Relaxed point defects in PbSn2GeTe4 (R3m)

Each is one defect in a periodic cell, named by the atoms that it adds and removes. Nearby atoms may have rearranged, and its site needn't be the most stable one. Unless it was free, the lattice is the bulk crystal's, which may come from another functional.

One interstitial Sn atom (Ge7Pb7Sn15Te28, charge -2), relaxed in r2SCAN+rVV10:
57
Lattice="-11.0445 -3.8259 0 -8.8356 7.6519 0 -2.2089 -1.2753 -14.7259" pbc="T T T"
Pb -7.234 -0.704 -14.703
Te -13.255 -2.485 -12.965
Te -19.871 1.313 -12.902
Te -15.37 1.438 -12.9
Te -8.875 -2.441 -12.796
Te -10.927 1.398 -12.727
Te -6.51 1.481 -12.67
Te -13.197 5.152 -12.188
Sn -13.218 -0.113 -10.963
Sn -11.049 -3.957 -10.94
Sn -17.588 0.046 -10.87
Sn -8.782 -0.047 -10.864
Sn -15.433 3.726 -10.888
Sn -4.379 0.04 -10.767
Sn -10.905 3.726 -10.819
Te -11.031 -1.236 -9.19
Te -6.617 -1.188 -9.057
Te -15.433 -1.082 -9.114
Te -17.797 2.635 -9.051
Te -13.256 2.586 -9.118
Te -8.687 2.649 -9.064
Te -10.999 6.459 -9.092
Ge -10.975 1.086 -7.478
Ge -8.723 5.067 -7.456
Ge -13.181 -2.734 -7.398
Ge -8.817 -2.68 -7.415
Ge -6.624 1.115 -7.416
Ge -15.352 1.164 -7.411
Ge -13.295 4.893 -7.448
Te -13.223 0.007 -5.954
Te -8.85 0.042 -5.929
Te -15.501 3.863 -5.943
Te -11.147 3.855 -5.909
Te -6.65 3.946 -5.857
Te -11.068 -3.77 -5.829
Te -4.385 0.088 -5.847
Sn -8.896 2.543 -4.149
Sn -6.667 -1.352 -4.026
Sn -13.264 2.448 -4.038
Sn -4.399 2.514 -4.045
Sn -11.037 6.218 -4.005
Sn -11.04 -1.298 -3.935
Sn -17.627 2.445 -3.908
Te -6.781 1.365 -2.467
Te -13.383 5.059 -2.378
Te -11.133 1.27 -2.287
Te -2.262 1.452 -2.269
Te -8.752 5.092 -2.241
Te -8.876 -2.425 -2.144
Te -15.491 1.376 -2.067
Sn -11.598 6.373 -0.223
Pb -8.784 7.535 -0.176
Pb -13.23 -0.039 -0.089
Pb -8.818 -0.031 -0.06
Pb -10.805 3.491 -0.113
Pb -6.537 3.664 -0.05
Pb -15.406 3.82 -0.049

One interstitial Sn atom (Ge7Pb7Sn15Te28, charge -4), relaxed in r2SCAN+rVV10:
57
Lattice="-11.0445 -3.8259 0 -8.8356 7.6519 0 -2.2089 -1.2753 -14.7259" pbc="T T T"
Pb -13.172 2.554 -14.682
Pb -15.411 -1.331 -14.607
Te -8.839 -2.373 -13.595
Te -13.389 5.347 -13.249
Te -13.121 -2.667 -12.88
Te -15.447 1.302 -12.895
Te -19.949 1.355 -12.93
Te -11.041 1.361 -12.755
Te -6.618 1.307 -12.74
Sn -13.224 -0.176 -11.059
Sn -16.5 3.984 -11.085
Sn -17.645 -0.094 -10.972
Sn -4.285 -0.08 -10.971
Sn -10.923 3.796 -10.954
Sn -10.643 -3.921 -10.941
Sn -8.628 -0.783 -10.87
Sn -13.737 4.4 -10.127
Te -15.545 -1.221 -9.151
Te -10.798 6.524 -9.173
Te -11.031 -1.221 -9.044
Te -8.787 2.629 -9.023
Te -13.228 1.906 -8.935
Te -6.577 -0.777 -8.773
Te -17.665 2.492 -8.705
Ge -13.464 5.27 -7.512
Ge -12.952 -2.722 -7.429
Ge -8.82 4.898 -7.394
Ge -8.81 -2.759 -7.272
Ge -15.392 1.083 -7.334
Ge -10.993 1.12 -7.325
Ge -6.569 1.473 -7.252
Te -4.354 0.178 -5.776
Te -15.442 3.898 -5.823
Te -11.184 3.879 -5.837
Te -10.991 -3.715 -5.689
Te -13.234 0.016 -5.705
Te -8.725 0.138 -5.739
Te -6.714 3.974 -5.585
Sn -6.553 -1.233 -3.972
Sn -13.218 2.523 -3.973
Sn -8.963 2.618 -3.96
Sn -10.938 -1.221 -3.941
Sn -4.412 2.523 -3.939
Sn -11.069 6.325 -3.92
Sn -17.593 2.507 -3.785
Te -13.138 -2.409 -2.271
Te -6.775 1.431 -2.185
Te -8.78 -2.376 -2.129
Te -15.438 1.257 -2.067
Te -11.22 1.439 -2.108
Te -8.812 5.146 -2.066
Te -13.245 5.197 -2.117
Pb -4.371 0.172 -0.446
Pb -8.959 0.119 -0.299
Pb -11.045 -3.8 -0.195
Pb -15.458 3.716 -0.128
Pb -6.605 3.785 -0.012

One interstitial Sn atom (Ge7Pb7Sn15Te28, charge -1, atomic moments summing to 0.5 μB), relaxed in r2SCAN+rVV10:
57
Lattice="-11.0445 -3.8259 0 -8.8356 7.6519 0 -2.2089 -1.2753 -14.7259" pbc="T T T"
Pb -7.401 -0.648 -14.618
Te -13.244 -2.497 -12.948
Te -19.846 1.311 -12.881
Te -15.392 1.435 -12.927
Te -8.875 -2.516 -12.755
Te -11.001 1.409 -12.844
Te -6.495 1.521 -12.675
Te -13.184 5.169 -12.278
Sn -11.044 -3.963 -10.907
Sn -13.226 -0.098 -10.943
Sn -8.807 -0.064 -10.872
Sn -15.411 3.713 -10.891
Sn -10.934 3.71 -10.853
Sn -17.584 0.034 -10.811
Sn -4.383 0.011 -10.771
Te -11.055 -1.228 -9.197
Te -6.66 -1.198 -9.101
Te -15.419 -1.095 -9.103
Te -13.222 2.574 -9.143
Te -8.707 2.64 -9.071
Te -17.768 2.655 -9.062
Te -11.008 6.44 -9.1
Ge -11.003 1.07 -7.476
Ge -8.738 5.032 -7.453
Ge -13.174 -2.749 -7.396
Ge -8.767 -2.693 -7.379
Ge -6.662 1.089 -7.422
Ge -15.332 1.151 -7.401
Ge -13.261 4.888 -7.436
Te -13.207 0.016 -5.932
Te -8.874 0.032 -5.915
Te -4.396 0.058 -5.877
Te -15.474 3.846 -5.933
Te -11.134 3.861 -5.917
Te -6.624 3.946 -5.879
Te -11.056 -3.759 -5.83
Sn -6.659 -1.349 -4.051
Sn -4.424 2.489 -4.068
Sn -8.867 2.56 -4.14
Sn -13.224 2.423 -3.975
Sn -11.028 6.221 -4.044
Sn -11.029 -1.341 -3.895
Sn -17.615 2.433 -3.902
Te -6.749 1.353 -2.513
Te -13.378 5.084 -2.359
Te -11.045 1.294 -2.24
Te -2.287 1.444 -2.247
Te -8.759 5.099 -2.238
Te -8.861 -2.448 -2.131
Te -15.47 1.337 -2.106
Sn -11.65 6.605 -0.35
Pb -13.209 -0.031 -0.059
Pb -10.909 3.616 -0.145
Pb -19.745 3.738 -0.092
Pb -15.413 3.773 -0.065
Pb -8.802 -0.068 -0.008
Pb -6.545 3.696 -0.029

One interstitial Sn atom (Ge7Pb7Sn15Te28, charge -3, atomic moments summing to 0.5 μB), loosely relaxed in r2SCAN+rVV10:
57
Lattice="-11.0445 -3.8259 0 -8.8356 7.6519 0 -2.2089 -1.2753 -14.7259" pbc="T T T"
Pb -13.197 2.519 -14.716
Pb -15.427 -1.259 -14.606
Te -8.882 -2.427 -13.59
Te -13.363 5.265 -13.247
Te -13.148 -2.61 -12.872
Te -19.924 1.357 -12.886
Te -11.032 1.322 -12.789
Te -6.642 1.328 -12.761
Te -15.494 1.433 -12.837
Sn -16.463 4.061 -11.07
Sn -13.23 -0.119 -10.961
Sn -4.29 0.012 -10.997
Sn -10.655 -3.834 -10.887
Sn -8.747 -0.645 -10.91
Sn -17.65 -0.071 -10.934
Sn -10.843 3.708 -10.942
Sn -13.69 4.582 -10.098
Te -15.528 -1.239 -9.157
Te -10.816 6.568 -9.184
Te -11.061 -1.203 -9.026
Te -8.796 2.608 -9.04
Te -13.209 2.021 -8.931
Te -6.693 -0.873 -8.848
Te -17.66 2.495 -8.777
Ge -12.997 -2.74 -7.4
Ge -15.387 1.115 -7.359
Ge -8.775 4.915 -7.392
Ge -13.246 5.218 -7.363
Ge -8.772 -2.696 -7.297
Ge -11.014 1.139 -7.33
Ge -6.554 1.339 -7.241
Te -8.756 0.096 -5.759
Te -4.36 0.097 -5.801
Te -15.437 3.893 -5.822
Te -11.167 3.897 -5.835
Te -11.001 -3.764 -5.729
Te -13.249 0.029 -5.739
Te -6.699 3.918 -5.682
Sn -10.968 -1.265 -3.957
Sn -13.233 2.511 -3.98
Sn -6.58 -1.269 -3.941
Sn -4.368 2.51 -3.915
Sn -8.909 2.582 -3.948
Sn -11.032 6.334 -3.87
Sn -17.59 2.488 -3.848
Te -13.162 -2.418 -2.211
Te -8.814 -2.441 -2.169
Te -11.204 1.389 -2.16
Te -6.763 1.418 -2.186
Te -15.456 1.214 -2.106
Te -8.826 5.132 -2.093
Te -13.248 5.172 -2.127
Pb -4.392 0.136 -0.358
Pb -8.955 0.098 -0.329
Pb -15.444 3.699 -0.16
Pb -11.02 -3.806 -0.12
Pb -6.619 3.822 -0.007

One interstitial Ge atom (Ge8Pb7Sn14Te28, charge +2), relaxed in r2SCAN+rVV10:
57
Lattice="-11.0445 -3.8259 0 -8.8356 7.6519 0 -2.2089 -1.2753 -14.7259" pbc="T T T"
Pb -11.066 -1.334 -14.72
Te -19.824 1.302 -13.228
Te -13.317 5.157 -13.108
Te -13.307 -2.498 -13.011
Te -8.894 -2.489 -12.878
Te -6.608 1.32 -12.868
Te -15.496 1.353 -12.9
Te -11.067 1.389 -12.878
Ge -10.942 6.134 -11.715
Sn -17.681 0.006 -10.955
Sn -15.412 3.791 -10.956
Sn -13.295 -0.124 -10.941
Sn -8.8 -0.051 -10.905
Sn -10.862 -3.702 -10.766
Sn -11.068 3.486 -10.803
Sn -4.543 0.089 -10.711
Te -15.539 -1.162 -9.183
Te -11.088 -1.206 -9.19
Te -17.668 2.643 -9.176
Te -13.289 2.602 -9.198
Te -8.887 2.634 -9.174
Te -6.673 -1.201 -9.145
Te -11.113 6.493 -8.827
Ge -13.173 4.954 -7.359
Ge -8.839 5.045 -7.357
Ge -8.79 -2.706 -7.32
Ge -13.164 -2.633 -7.294
Ge -6.55 1.116 -7.327
Ge -10.958 1.248 -7.28
Ge -15.436 1.206 -7.216
Te -8.857 0.024 -5.888
Te -15.515 3.835 -5.851
Te -11.063 3.838 -5.857
Te -6.638 3.89 -5.851
Te -11.04 -3.781 -5.844
Te -4.452 0.046 -5.847
Te -13.277 0.105 -5.822
Sn -11.018 -1.286 -3.878
Sn -6.546 -1.322 -3.888
Sn -8.836 2.429 -3.925
Sn -17.612 2.466 -3.863
Sn -4.458 2.524 -3.931
Sn -10.993 6.346 -3.858
Sn -13.241 2.492 -3.842
Te -8.844 -2.45 -2.165
Te -11.074 1.312 -2.188
Te -6.678 1.291 -2.235
Te -2.262 1.361 -2.19
Te -8.867 5.091 -2.204
Te -13.231 5.183 -2.182
Te -15.502 1.319 -2.141
Pb -19.893 3.779 -0.366
Pb -4.45 0.057 -0.105
Pb -15.355 3.879 -0.098
Pb -13.264 0.01 -0.03
Pb -6.582 3.737 -0.033
Pb -11.053 3.795 -0.032

One interstitial Ge atom (Ge8Pb7Sn14Te28, charge +4), loosely relaxed in r2SCAN+rVV10:
57
Lattice="-11.0445 -3.8259 0 -8.8356 7.6519 0 -2.2089 -1.2753 -14.7259" pbc="T T T"
Pb -15.442 -1.284 -14.652
Pb -10.97 -1.305 -14.722
Pb -6.56 -1.272 -14.704
Pb -8.865 2.531 -14.677
Pb -10.998 6.26 -14.693
Pb -13.317 2.488 -14.644
Pb -17.675 2.556 -14.62
Te -13.245 -2.561 -12.907
Te -8.815 -2.521 -12.877
Te -19.904 1.267 -12.861
Te -11.086 1.252 -12.864
Te -6.67 1.298 -12.896
Te -13.261 5.113 -12.887
Te -15.519 1.292 -12.846
Sn -4.419 -0.002 -11.084
Sn -10.86 -3.801 -10.963
Sn -8.922 0.146 -10.968
Sn -13.258 -0.238 -10.912
Sn -15.441 3.782 -10.864
Sn -11.033 3.788 -10.882
Sn -17.656 -0.053 -10.837
Te -11.015 6.473 -9.283
Te -15.508 -1.303 -9.176
Te -11.039 -1.288 -9.196
Te -6.671 -1.214 -9.176
Te -13.299 2.441 -9.212
Te -17.678 2.571 -9.162
Te -8.895 2.557 -9.172
Ge -4.409 -1.451 -7.876
Ge -15.467 0.957 -7.353
Ge -8.733 5.136 -7.351
Ge -8.804 -2.7 -7.328
Ge -13.083 -2.474 -7.322
Ge -10.887 1.086 -7.344
Ge -6.703 1.361 -7.29
Ge -13.306 3.922 -7.046
Te -11.046 -3.83 -5.873
Te -13.263 -0.051 -5.862
Te -4.455 0.203 -5.865
Te -8.844 -0.01 -5.83
Te -10.994 3.67 -5.828
Te -6.678 3.83 -5.842
Te -15.619 3.643 -5.739
Sn -6.598 -1.381 -3.818
Sn -11.005 -1.313 -3.789
Sn -8.806 2.382 -3.76
Sn -11.06 6.351 -3.81
Sn -17.723 2.478 -3.672
Sn -13.202 2.486 -3.7
Sn -4.352 2.66 -3.742
Te -8.858 -2.563 -2.116
Te -11.063 1.244 -2.074
Te -15.516 1.268 -2.067
Te -6.61 1.252 -2.124
Te -2.213 1.278 -2.14
Te -13.286 5.062 -2.127
Te -8.937 5.072 -2.118

One interstitial Ge atom (Ge8Pb7Sn14Te28, charge -2), relaxed in r2SCAN+rVV10:
57
Lattice="-11.0445 -3.8259 0 -8.8356 7.6519 0 -2.2089 -1.2753 -14.7259" pbc="T T T"
Pb -6.632 -1.026 -14.581
Pb -17.928 2.44 -14.628
Pb -13.05 2.393 -14.619
Te -13.288 -2.428 -12.937
Te -8.901 -2.407 -12.812
Te -15.539 1.371 -12.757
Te -6.612 1.586 -12.794
Te -13.257 5.251 -12.829
Te -20.063 1.292 -12.684
Te -10.873 1.319 -12.705
Sn -13.236 -0.068 -10.983
Sn -11.058 -3.867 -10.92
Sn -8.791 -0.078 -10.91
Sn -4.383 -0.086 -10.901
Sn -17.659 0.023 -10.856
Sn -15.488 3.738 -10.909
Sn -11.078 3.761 -10.878
Te -15.477 -1.174 -9.183
Te -11.051 -1.156 -9.214
Te -17.739 2.713 -9.171
Te -6.565 -1.166 -9.095
Te -13.353 2.58 -9.111
Te -8.905 2.609 -9.101
Te -11.091 6.443 -9.141
Ge -13.165 -2.602 -7.452
Ge -10.957 1.133 -7.454
Ge -6.555 1.131 -7.476
Ge -13.234 4.906 -7.512
Ge -8.84 -2.67 -7.434
Ge -15.347 1.026 -7.411
Ge -8.832 4.857 -7.442
Te -13.286 -0.12 -5.954
Te -11.024 3.852 -5.975
Te -11.027 -3.662 -5.9
Te -8.89 0.113 -5.873
Te -4.413 0.198 -5.923
Te -15.599 3.873 -5.938
Te -6.655 3.923 -5.815
Sn -6.6 -1.381 -4.131
Sn -13.231 2.38 -3.965
Sn -10.967 6.221 -4.025
Sn -10.987 -1.368 -3.907
Sn -17.684 2.488 -3.925
Sn -8.789 2.47 -3.915
Sn -4.413 2.462 -3.919
Ge -13.238 4.981 -3.421
Te -8.773 -2.43 -2.147
Te -6.641 1.319 -2.113
Te -2.252 1.327 -2.125
Te -15.477 1.481 -2.092
Te -11.107 1.463 -2.097
Te -8.931 5.186 -2.068
Te -13.268 5.121 -0.908
Pb -13.238 -0.04 -0.108
Pb -8.833 -0.034 -0.065
Pb -6.602 3.785 -0.056
Pb -8.826 7.597 -0.003

One interstitial Ge atom (Ge8Pb7Sn14Te28, charge -4), relaxed in r2SCAN+rVV10:
57
Lattice="-11.0445 -3.8259 0 -8.8356 7.6519 0 -2.2089 -1.2753 -14.7259" pbc="T T T"
Pb -17.663 2.516 -14.713
Pb -13.19 2.543 -14.687
Pb -6.615 -1.143 -14.553
Te -13.261 -2.431 -13.007
Te -19.976 1.34 -12.858
Te -10.94 1.357 -12.86
Te -8.805 -2.433 -12.758
Te -15.506 1.395 -12.83
Te -6.609 1.542 -12.786
Te -13.24 5.245 -12.798
Sn -11.19 -3.898 -10.97
Sn -17.678 0.026 -10.951
Sn -13.23 0.07 -10.972
Sn -8.784 -0.069 -10.936
Sn -4.399 -0.085 -10.893
Sn -15.456 3.739 -10.869
Sn -11.089 3.807 -10.922
Te -11.111 -1.142 -9.285
Te -15.498 -1.138 -9.231
Te -6.611 -1.138 -9.155
Te -13.267 2.579 -9.151
Te -8.867 2.641 -9.205
Te -17.787 2.722 -9.247
Te -11.079 6.451 -9.152
Ge -11.02 1.128 -7.558
Ge -9.117 -2.704 -7.523
Ge -13.294 -2.527 -7.528
Ge -15.432 1.092 -7.486
Ge -6.595 1.168 -7.523
Ge -8.702 4.841 -7.516
Ge -13.171 4.796 -6.806
Te -13.308 -0.049 -6.041
Te -8.913 0.088 -5.966
Te -4.432 0.271 -5.985
Te -15.911 3.874 -6.042
Te -11.19 -3.707 -5.918
Te -10.701 3.724 -5.932
Te -6.605 3.913 -5.874
Sn -6.774 -1.399 -4.151
Ge -13.38 4.783 -4.25
Sn -11.029 -1.374 -3.963
Sn -13.055 2.196 -3.954
Sn -17.715 2.533 -3.982
Sn -10.998 6.026 -3.952
Sn -8.718 2.388 -3.887
Sn -4.371 2.486 -3.89
Te -8.854 -2.469 -2.166
Te -2.223 1.345 -2.177
Te -15.439 1.511 -2.199
Te -6.536 1.27 -2.118
Te -10.92 1.389 -1.965
Te -8.832 5.094 -2.023
Te -13.234 5.307 -1.392
Pb -13.237 -0.063 -0.108
Pb -8.774 -0.039 -0.056
Pb -6.619 3.766 -0.115
Pb -8.813 7.62 -0.049

One interstitial Ge atom (Ge8Pb7Sn14Te28, charge -1, atomic moments summing to 0.6 μB), loosely relaxed in r2SCAN+rVV10:
57
Lattice="-11.0445 -3.8259 0 -8.8356 7.6519 0 -2.2089 -1.2753 -14.7259" pbc="T T T"
Pb -11.046 6.327 -14.723
Pb -6.646 -1.05 -14.593
Pb -17.863 2.369 -14.646
Pb -13.087 2.448 -14.625
Te -13.289 -2.429 -12.928
Te -8.9 -2.426 -12.802
Te -15.496 1.357 -12.774
Te -6.622 1.571 -12.79
Te -13.268 5.261 -12.814
Te -20.059 1.328 -12.693
Te -10.895 1.323 -12.717
Sn -13.241 -0.082 -10.965
Sn -11.049 -3.874 -10.89
Sn -8.821 -0.096 -10.908
Sn -4.384 -0.075 -10.905
Sn -17.654 0.019 -10.855
Sn -15.476 3.731 -10.906
Sn -11.084 3.747 -10.872
Te -15.478 -1.17 -9.164
Te -11.065 -1.169 -9.19
Te -17.727 2.701 -9.154
Te -6.583 -1.17 -9.119
Te -13.343 2.593 -9.112
Te -8.887 2.619 -9.123
Te -11.095 6.466 -9.137
Ge -8.816 -2.674 -7.458
Ge -10.942 1.142 -7.468
Ge -6.583 1.128 -7.48
Ge -13.242 4.912 -7.488
Ge -8.81 4.856 -7.453
Ge -13.209 -2.625 -7.423
Ge -15.373 1.039 -7.397
Te -11.016 3.856 -5.972
Te -11.041 -3.677 -5.868
Te -13.272 -0.075 -5.928
Te -8.884 0.115 -5.878
Te -4.445 0.177 -5.935
Te -15.591 3.905 -5.921
Te -6.651 3.918 -5.819
Sn -6.647 -1.332 -4.081
Sn -13.193 2.355 -3.968
Sn -10.922 6.23 -4.029
Sn -10.99 -1.365 -3.876
Sn -17.666 2.488 -3.944
Sn -8.8 2.48 -3.921
Sn -4.419 2.45 -3.912
Ge -13.243 5 -3.496
Te -15.461 1.436 -2.154
Te -8.78 -2.447 -2.118
Te -2.245 1.303 -2.138
Te -6.658 1.352 -2.111
Te -11.093 1.468 -2.092
Te -8.908 5.194 -2.111
Te -13.297 5.133 -0.988
Pb -13.243 -0.035 -0.102
Pb -8.813 -0.051 -0.042
Pb -6.601 3.797 -0.023

One interstitial Te atom (Ge7Pb7Sn14Te29, charge +2), relaxed in r2SCAN+rVV10:
57
Lattice="-11.0445 -3.8259 0 -8.8356 7.6519 0 -2.2089 -1.2753 -14.7259" pbc="T T T"
Te -19.788 1.244 -13.545
Te -13.316 -2.433 -12.972
Te -8.826 -2.422 -13.01
Te -11.1 1.272 -12.965
Te -13.297 5.186 -13.024
Te -15.525 1.374 -12.877
Te -6.634 1.358 -12.835
Te -10.115 5.87 -11.083
Sn -13.377 -0.137 -10.974
Sn -17.726 0.012 -10.973
Sn -15.408 3.822 -10.966
Sn -4.352 -0.151 -10.907
Sn -8.721 0.012 -10.899
Sn -10.525 -3.377 -10.839
Sn -11.218 3.224 -10.832
Te -15.613 -1.167 -9.233
Te -6.651 -1.181 -9.159
Te -11.143 -1.117 -9.15
Te -17.598 2.741 -9.157
Te -13.42 2.56 -9.101
Te -8.974 2.552 -9.128
Te -2.561 -1.077 -8.611
Ge -8.697 -2.672 -7.353
Ge -6.58 1.107 -7.371
Ge -15.491 1.035 -7.348
Ge -10.859 1.251 -7.298
Ge -13.275 4.798 -7.299
Ge -8.982 5.117 -7.307
Ge -13.122 -2.477 -7.241
Te -11.026 -3.721 -5.859
Te -6.749 3.891 -5.887
Te -13.355 0.135 -5.819
Te -8.844 0.068 -5.85
Te -4.47 0.13 -5.841
Te -15.557 3.817 -5.804
Te -11.1 3.803 -5.813
Sn -6.555 -1.34 -3.965
Sn -4.473 2.559 -3.962
Sn -11.026 -1.284 -3.886
Sn -17.693 2.414 -3.897
Sn -8.822 2.443 -3.885
Sn -10.985 6.39 -3.887
Sn -13.303 2.504 -3.795
Te -6.68 1.252 -2.261
Te -8.872 -2.464 -2.22
Te -2.291 1.402 -2.222
Te -8.913 5.138 -2.158
Te -13.225 5.242 -2.231
Te -15.57 1.329 -2.125
Te -11.113 1.348 -2.132
Pb -0.046 -0.016 -0.237
Pb -15.295 3.909 -0.176
Pb -8.916 -0.103 -0.121
Pb -4.326 0.039 -0.103
Pb -6.599 3.603 -0.117
Pb -13.262 0.02 -0.037
Pb -11.068 3.799 -0.029

One interstitial Te atom (Ge7Pb7Sn14Te29, charge +4), loosely relaxed in r2SCAN+rVV10:
57
Lattice="-11.0445 -3.8259 0 -8.8356 7.6519 0 -2.2089 -1.2753 -14.7259" pbc="T T T"
Pb -11.026 -1.378 -14.711
Pb -17.657 2.518 -14.653
Pb -13.256 2.56 -14.656
Pb -11.064 6.275 -14.721
Te -11.092 1.247 -12.966
Te -13.276 -2.492 -12.894
Te -8.804 -2.473 -12.901
Te -19.906 1.321 -12.854
Te -6.779 1.341 -12.938
Te -13.387 5.236 -12.865
Te -15.459 1.357 -12.794
Sn -17.759 -0.022 -11.076
Sn -4.602 0.106 -11.066
Sn -11.047 -3.817 -11.049
Sn -11.078 3.572 -11.038
Sn -13.229 -0.139 -10.913
Sn -8.813 -0.148 -10.914
Sn -15.391 3.728 -10.886
Te -11.172 6.283 -9.796
Te -8.913 2.531 -9.262
Te -15.533 -1.152 -9.167
Te -6.618 -1.12 -9.156
Te -17.761 2.582 -9.155
Te -11.108 -1.265 -9.073
Te -13.283 2.569 -9.147
Ge -8.345 4.74 -7.705
Ge -13.53 -2.095 -7.498
Ge -8.72 -2.662 -7.358
Ge -15.376 1.209 -7.365
Ge -11.011 1.124 -7.322
Ge -6.662 1.073 -7.346
Ge -13.268 4.762 -7.322
Te -10.219 6.692 -7.135
Te -8.872 0.025 -5.867
Te -13.294 0.054 -5.79
Te -4.54 0.213 -5.784
Te -15.438 3.812 -5.85
Te -6.627 3.951 -5.777
Te -11.265 3.63 -5.714
Te -10.544 -3.541 -5.411
Sn -6.635 -1.333 -3.889
Sn -8.858 2.472 -3.884
Sn -11.14 6.262 -3.867
Sn -17.586 2.408 -3.758
Sn -4.463 2.476 -3.818
Sn -13.248 2.548 -3.723
Sn -10.998 -1.151 -3.636
Te -6.697 1.296 -2.169
Te -2.254 1.318 -2.172
Te -8.885 5.195 -2.19
Te -13.321 5.137 -2.147
Te -8.849 -2.506 -2.047
Te -11.093 1.448 -1.992
Te -15.453 1.324 -1.924
Pb -6.703 3.78 -0.147
Pb -13.287 -0.068 -0.011
Pb -4.434 0.024 -0.045

One interstitial Te atom (Ge7Pb7Sn14Te29, charge -2), relaxed in r2SCAN+rVV10:
57
Lattice="-11.0445 -3.8259 0 -8.8356 7.6519 0 -2.2089 -1.2753 -14.7259" pbc="T T T"
Pb -21.834 2.538 -14.593
Te -15.417 1.476 -12.967
Te -8.862 -2.513 -12.865
Te -13.259 -2.439 -12.903
Te -10.938 1.384 -12.815
Te -6.529 1.355 -12.817
Te -19.77 1.222 -12.74
Te -13.128 5.166 -12.262
Sn -11.03 -3.866 -10.864
Sn -17.591 -0.069 -10.875
Sn -13.221 -0.051 -10.872
Sn -8.807 -0.056 -10.882
Sn -15.382 3.78 -10.857
Sn -4.391 -0.033 -10.769
Sn -10.979 3.748 -10.817
Te -11.055 -1.202 -9.209
Te -6.64 -1.203 -9.081
Te -15.406 -1.139 -9.071
Te -17.764 2.617 -9.128
Te -13.275 2.589 -9.104
Te -8.681 2.585 -9.106
Te -11.012 6.459 -9.071
Ge -8.894 -2.708 -7.396
Ge -6.617 1.123 -7.433
Ge -15.39 1.155 -7.421
Ge -10.989 1.291 -7.417
Ge -13.251 4.925 -7.363
Ge -8.776 5.068 -7.433
Ge -13.265 -2.78 -7.335
Te -13.263 0.048 -5.951
Te -8.902 0.08 -5.995
Te -15.518 3.879 -5.959
Te -11.081 3.85 -5.885
Te -6.659 3.945 -5.911
Te -11.084 -3.83 -5.833
Te -4.436 0.024 -5.823
Sn -11.066 -1.263 -4.056
Sn -8.839 2.545 -4.071
Sn -4.442 2.557 -4.083
Sn -6.845 -1.359 -4.042
Sn -13.275 2.473 -4.002
Sn -17.596 2.44 -3.949
Sn -11.142 6.33 -3.596
Te -13.306 -2.143 -2.363
Te -13.7 5.014 -2.396
Te -11.082 1.277 -2.325
Te -6.714 1.348 -2.334
Te -9.002 -2.457 -2.174
Te -15.448 1.33 -2.157
Te -8.552 4.965 -2.246
Te -11.204 6.399 -0.678
Pb -4.84 0.284 -0.087
Pb -10.847 3.471 -0.144
Pb -15.495 3.804 -0.053
Pb -6.543 3.793 -0.055
Pb -13.23 0.029 0
Pb -8.814 -0.045 -0.022

One interstitial Te atom (Ge7Pb7Sn14Te29, charge +1, atomic moments summing to 0.6 μB), loosely relaxed in r2SCAN+rVV10:
57
Lattice="-11.0445 -3.8259 0 -8.8356 7.6519 0 -2.2089 -1.2753 -14.7259" pbc="T T T"
Te -19.799 1.239 -13.536
Te -13.312 -2.421 -12.984
Te -8.823 -2.438 -13.048
Te -11.08 1.21 -13.027
Te -13.312 5.17 -13.028
Te -15.528 1.375 -12.878
Te -6.621 1.355 -12.833
Te -10.117 5.907 -11.073
Sn -13.372 -0.129 -10.974
Sn -17.739 -0.002 -10.952
Sn -4.323 -0.153 -10.943
Sn -8.73 0.017 -10.886
Sn -11.203 3.247 -10.863
Sn -15.42 3.806 -10.942
Sn -10.56 -3.368 -10.819
Te -15.603 -1.174 -9.233
Te -6.646 -1.177 -9.171
Te -11.14 -1.03 -9.094
Te -13.43 2.564 -9.076
Te -8.955 2.567 -9.126
Te -17.629 2.717 -9.149
Te -2.533 -1.077 -8.594
Ge -8.698 -2.683 -7.354
Ge -15.478 1.063 -7.357
Ge -6.588 1.123 -7.376
Ge -10.915 1.248 -7.273
Ge -13.283 4.823 -7.293
Ge -8.986 5.107 -7.315
Ge -13.137 -2.481 -7.241
Te -11.02 -3.716 -5.856
Te -6.748 3.875 -5.884
Te -13.341 0.148 -5.808
Te -8.849 0.062 -5.845
Te -4.464 0.13 -5.828
Te -15.553 3.799 -5.803
Te -11.103 3.868 -5.786
Sn -6.566 -1.356 -3.977
Sn -4.468 2.56 -3.959
Sn -11.023 -1.295 -3.886
Sn -17.694 2.404 -3.9
Sn -8.819 2.444 -3.9
Sn -10.999 6.396 -3.893
Sn -13.292 2.51 -3.791
Te -6.672 1.233 -2.272
Te -8.859 -2.526 -2.248
Te -2.278 1.419 -2.212
Te -8.915 5.135 -2.152
Te -13.23 5.249 -2.226
Te -15.558 1.328 -2.148
Te -11.106 1.353 -2.125
Pb -8.892 -0.122 -0.16
Pb -0.05 -0.015 -0.228
Pb -15.306 3.895 -0.168
Pb -4.344 0.04 -0.087
Pb -6.587 3.602 -0.137
Pb -13.266 0.026 -0.034
Pb -11.064 3.782 -0.026
